Relaxed crystal structures

Ru2IrO5 (P4/m), relaxed in r2SCAN:
{"group": "P4/m", "cell": {"a": 12.082, "c": 2.952}, "sites": [["Ru", "4j", 0.0976, 0.2487, 0], ["Ru", "4j", 0.2533, 0.5996, 0], ["Ir", "1b", 0, 0, 0.5], ["Ir", "1d", 0.5, 0.5, 0.5], ["Ir", "2f", 0, 0.5, 0.5], ["O", "4j", 0.2417, 0.7491, 0], ["O", "4k", 0.0562, 0.3497, 0.5], ["O", "4k", 0.0706, 0.1439, 0.5], ["O", "4k", 0.1543, 0.5527, 0.5], ["O", "4k", 0.3606, 0.5821, 0.5]]}

Ru2IrO5 (C2/c), relaxed in r2SCAN:
{"group": "C2/c", "cell": {"a": 9.284, "b": 5.361, "c": 7.295, "beta": 108.7}, "sites": [["Ir", "4a", 0, 0, 0], ["Ru", "8f", 0.1198, 0.4968, 0.2148], ["O", "8f", 0.0874, 0.3377, 0.4566], ["O", "8f", 0.1895, 0.835, 0.6554], ["O", "4e", 0, 0.8223, 0.25]]}

Ru2IrO5 (Pmn21), relaxed in r2SCAN:
{"group": "Pmn2_1", "cell": {"a": 3.03, "b": 12.842, "c": 4.592}, "sites": [["Ru", "2a", 0, 0.0864, 0.0038], ["Ru", "2a", 0.5, 0.2596, 0.5], ["O", "2a", 0.5, 0.0131, 0.1869], ["O", "2a", 0.5, 0.1625, 0.8192], ["O", "2a", 0, 0.1847, 0.3247], ["O", "2a", 0, 0.3461, 0.6801], ["O", "2a", 0.5, 0.3613, 0.2201], ["Ir", "2a", 0, 0.4968, 0.6896]]}

Ru2IrO5 (Pmn21), relaxed in r2SCAN:
{"group": "Pmn2_1", "cell": {"a": 3.113, "b": 61.573, "c": 4.522}, "sites": [["Ru", "2a", 0, 0.0182, 0.0054], ["Ru", "2a", 0.5, 0.0543, 0.5087], ["Ir", "2a", 0, 0.0909, 0.0044], ["Ru", "2a", 0.5, 0.1275, 0.5], ["Ru", "2a", 0, 0.1636, 0.0033], ["Ru", "2a", 0.5, 0.1999, 0.5032], ["Ru", "2a", 0, 0.2361, 0], ["Ir", "2a", 0.5, 0.2727, 0.5041], ["Ru", "2a", 0, 0.3092, 0.0086], ["Ru", "2a", 0.5, 0.3453, 0.5051], ["Ru", "2a", 0, 0.3815, 0.0059], ["Ru", "2a", 0.5, 0.4176, 0.5035], ["O", "2a", 0.5, 0.0039, 0.2017], ["O", "2a", 0.5, 0.0325, 0.8106], ["O", "2a", 0, 0.0403, 0.3112], ["O", "2a", 0, 0.0688, 0.6981], ["O", "2a", 0.5, 0.0767, 0.197], ["O", "2a", 0.5, 0.1051, 0.8117], ["O", "2a", 0, 0.113, 0.3106], ["O", "2a", 0, 0.1415, 0.6976], ["O", "2a", 0.5, 0.1492, 0.1982], ["O", "2a", 0.5, 0.1779, 0.807], ["O", "2a", 0, 0.1856, 0.307], ["O", "2a", 0, 0.2143, 0.6981], ["O", "2a", 0.5, 0.222, 0.1976], ["O", "2a", 0.5, 0.2506, 0.8106], ["O", "2a", 0, 0.2585, 0.3117], ["O", "2a", 0, 0.2869, 0.6963], ["O", "2a", 0.5, 0.2947, 0.1975], ["O", "2a", 0.5, 0.3233, 0.8124], ["O", "2a", 0, 0.3309, 0.3118], ["O", "2a", 0, 0.3598, 0.6967], ["O", "2a", 0.5, 0.3669, 0.1952], ["O", "2a", 0.5, 0.3965, 0.8223], ["O", "2a", 0, 0.4022, 0.326], ["O", "2a", 0, 0.4349, 0.6628], ["O", "2a", 0.5, 0.4372, 0.1796], ["Ir", "2a", 0, 0.4666, 0.6608], ["Ir", "2a", 0.5, 0.4672, 0.161], ["Ir", "2a", 0.5, 0.5001, 0.8034]]}

Ru2IrO5 (Pmn21), relaxed in r2SCAN:
{"group": "Pmn2_1", "cell": {"a": 2.71, "b": 12.526, "c": 4.977}, "sites": [["Ru", "2a", 0, 0.0905, 0], ["Ru", "2a", 0.5, 0.2691, 0.4984], ["O", "2a", 0.5, 0.0011, 0.1828], ["O", "2a", 0.5, 0.1798, 0.818], ["O", "2a", 0, 0.1867, 0.312], ["O", "2a", 0, 0.3701, 0.7032], ["O", "2a", 0.5, 0.379, 0.2138], ["Ir", "2a", 0.5, 0.5044, 0.7043]]}

PdRu2O5 (Pmn21), relaxed in r2SCAN:
{"group": "Pmn2_1", "cell": {"a": 2.919, "b": 12.065, "c": 4.941}, "sites": [["Ru", "2a", 0, 0.0917, 0.0026], ["Ru", "2a", 0.5, 0.2725, 0.5], ["O", "2a", 0.5, 0.01, 0.1872], ["O", "2a", 0.5, 0.1715, 0.813], ["O", "2a", 0, 0.1919, 0.3128], ["O", "2a", 0, 0.3627, 0.6817], ["O", "2a", 0.5, 0.3791, 0.2134], ["Pd", "2a", 0.5, 0.5085, 0.6889]]}

Ru2IrO5 (Pmn21), relaxed in r2SCAN:
{"group": "Pmn2_1", "cell": {"a": 3.094, "b": 25.301, "c": 4.485}, "sites": [["Ru", "2a", 0, 0.0447, 0.0004], ["Ru", "2a", 0.5, 0.1341, 0.5004], ["Ru", "2a", 0, 0.2234, 0], ["Ru", "2a", 0.5, 0.3127, 0.5063], ["Ir", "2a", 0, 0.4028, 0.0125], ["O", "2a", 0.5, 0.0098, 0.1978], ["O", "2a", 0.5, 0.0795, 0.8022], ["O", "2a", 0, 0.0993, 0.3024], ["O", "2a", 0, 0.1686, 0.6999], ["O", "2a", 0.5, 0.1889, 0.2001], ["O", "2a", 0.5, 0.2572, 0.7983], ["O", "2a", 0, 0.2793, 0.296], ["O", "2a", 0, 0.3434, 0.7123], ["O", "2a", 0.5, 0.3737, 0.231], ["O", "2a", 0.5, 0.4258, 0.7614], ["Ir", "2a", 0, 0.5018, 0.1028]]}

Ru2IrO5 (Pm), relaxed in r2SCAN:
{"group": "Pm", "cell": {"a": 4.517, "b": 3.099, "c": 61.927, "beta": 88.81}, "sites": [["Ru", "1a", 0, 0, 0.0182], ["Ru", "1b", 0.5103, 0.5, 0.982], ["Ru", "1b", 0.493, 0.5, 0.0543], ["Ru", "1a", 0.0238, 0, 0.9459], ["Ir", "1a", 0.9782, 0, 0.0908], ["Ir", "1b", 0.5298, 0.5, 0.9094], ["Ru", "1b", 0.4635, 0.5, 0.1273], ["Ru", "1a", 0.0359, 0, 0.8728], ["Ru", "1a", 0.9564, 0, 0.1634], ["Ru", "1b", 0.5494, 0.5, 0.8368], ["Ru", "1b", 0.4461, 0.5, 0.1996], ["Ru", "1a", 0.0597, 0, 0.8005], ["Ru", "1a", 0.9326, 0, 0.2357], ["Ru", "1b", 0.5666, 0.5, 0.7644], ["Ir", "1b", 0.4263, 0.5, 0.2722], ["Ir", "1a", 0.0811, 0, 0.7279], ["Ru", "1a", 0.9204, 0, 0.3087], ["Ru", "1b", 0.596, 0.5, 0.6914], ["Ru", "1b", 0.4064, 0.5, 0.3448], ["Ru", "1a", 0.1027, 0, 0.6554], ["Ru", "1a", 0.8972, 0, 0.3809], ["Ru", "1b", 0.6143, 0.5, 0.6193], ["Ru", "1b", 0.382, 0.5, 0.4171], ["Ru", "1a", 0.1199, 0, 0.5832], ["O", "1b", 0.2014, 0.5, 0.004], ["O", "1a", 0.7036, 0, 0.9962], ["O", "1b", 0.8001, 0.5, 0.0325], ["O", "1a", 0.3185, 0, 0.9676], ["O", "1a", 0.2984, 0, 0.0403], ["O", "1b", 0.8213, 0.5, 0.9599], ["O", "1a", 0.6792, 0, 0.0687], ["O", "1b", 0.2183, 0.5, 0.9314], ["O", "1b", 0.1759, 0.5, 0.0766], ["O", "1a", 0.7195, 0, 0.9235], ["O", "1b", 0.7805, 0.5, 0.1049], ["O", "1a", 0.3402, 0, 0.8952], ["O", "1a", 0.2772, 0, 0.1129], ["O", "1b", 0.8414, 0.5, 0.8873], ["O", "1a", 0.658, 0, 0.1413], ["O", "1b", 0.2384, 0.5, 0.8589], ["O", "1b", 0.1564, 0.5, 0.1491], ["O", "1a", 0.7412, 0, 0.8511], ["O", "1b", 0.7551, 0.5, 0.1776], ["O", "1a", 0.3561, 0, 0.8225], ["O", "1a", 0.2529, 0, 0.1854], ["O", "1b", 0.8583, 0.5, 0.8147], ["O", "1a", 0.6378, 0, 0.214], ["O", "1b", 0.2595, 0.5, 0.7862], ["O", "1b", 0.1352, 0.5, 0.2217], ["O", "1a", 0.7613, 0, 0.7784], ["O", "1b", 0.7382, 0.5, 0.2502], ["O", "1a", 0.3805, 0, 0.75], ["O", "1a", 0.2369, 0, 0.2581], ["O", "1b", 0.8836, 0.5, 0.7421], ["O", "1a", 0.6156, 0, 0.2864], ["O", "1b", 0.2783, 0.5, 0.7137], ["O", "1b", 0.1145, 0.5, 0.2943], ["O", "1a", 0.7818, 0, 0.7059], ["O", "1b", 0.7194, 0.5, 0.3228], ["O", "1a", 0.4032, 0, 0.6774], ["O", "1a", 0.2165, 0, 0.3304], ["O", "1b", 0.9046, 0.5, 0.6698], ["O", "1a", 0.5951, 0, 0.3592], ["O", "1b", 0.2992, 0.5, 0.641], ["O", "1b", 0.0912, 0.5, 0.3663], ["O", "1a", 0.7993, 0, 0.6339], ["O", "1b", 0.7073, 0.5, 0.3959], ["O", "1a", 0.4339, 0, 0.6043], ["O", "1a", 0.2099, 0, 0.4015], ["O", "1b", 0.9392, 0.5, 0.5987], ["O", "1a", 0.5399, 0, 0.4338], ["O", "1b", 0.2895, 0.5, 0.5665], ["O", "1b", 0.0584, 0.5, 0.4363], ["O", "1a", 0.8122, 0, 0.5638], ["Ir", "1a", 0.5333, 0, 0.4659], ["Ir", "1b", 0.3102, 0.5, 0.5345], ["Ir", "1b", 0.0334, 0.5, 0.4665], ["Ir", "1a", 0.8054, 0, 0.5336], ["Ir", "1b", 0.6778, 0.5, 0.5001], ["Ir", "1a", 0.1647, 0, 0.5001]]}

Ru2IrO5 (C2/m), relaxed in r2SCAN:
{"group": "C2/m", "cell": {"a": 75.072, "b": 3.092, "c": 4.552, "beta": 92.67}, "sites": [["Ru", "4i", 0.0542, 0, 0.3994], ["Ru", "4i", 0.1134, 0, 0.4426], ["Ru", "4i", 0.2322, 0, 0.5389], ["Ru", "4i", 0.297, 0, -0.0156], ["Ru", "4i", 0.357, 0, 0.0381], ["Ru", "4i", 0.4163, 0, 0.0814], ["Ir", "4i", 0.0131, 0, 0.6853], ["Ir", "4i", 0.173, 0, 0.4895], ["Ir", "4i", 0.486, 0, 0.8158], ["O", "4i", 0.0378, 0, 0.6997], ["O", "4i", 0.0713, 0, 0.0938], ["O", "4i", 0.0958, 0, 0.7395], ["O", "4i", 0.1314, 0, 0.1486], ["O", "4i", 0.155, 0, 0.7825], ["O", "4i", 0.1911, 0, 0.1964], ["O", "4i", 0.2146, 0, 0.8281], ["O", "4i", 0.2537, 0, 0.2965], ["O", "4i", 0.279, 0, 0.6724], ["O", "4i", 0.3153, 0, 0.3086], ["O", "4i", 0.3388, 0, 0.7117], ["O", "4i", 0.3747, 0, 0.3554], ["O", "4i", 0.3986, 0, 0.7578], ["O", "4i", 0.4332, 0, 0.4122], ["O", "4i", 0.4598, 0, 0.7752]]}
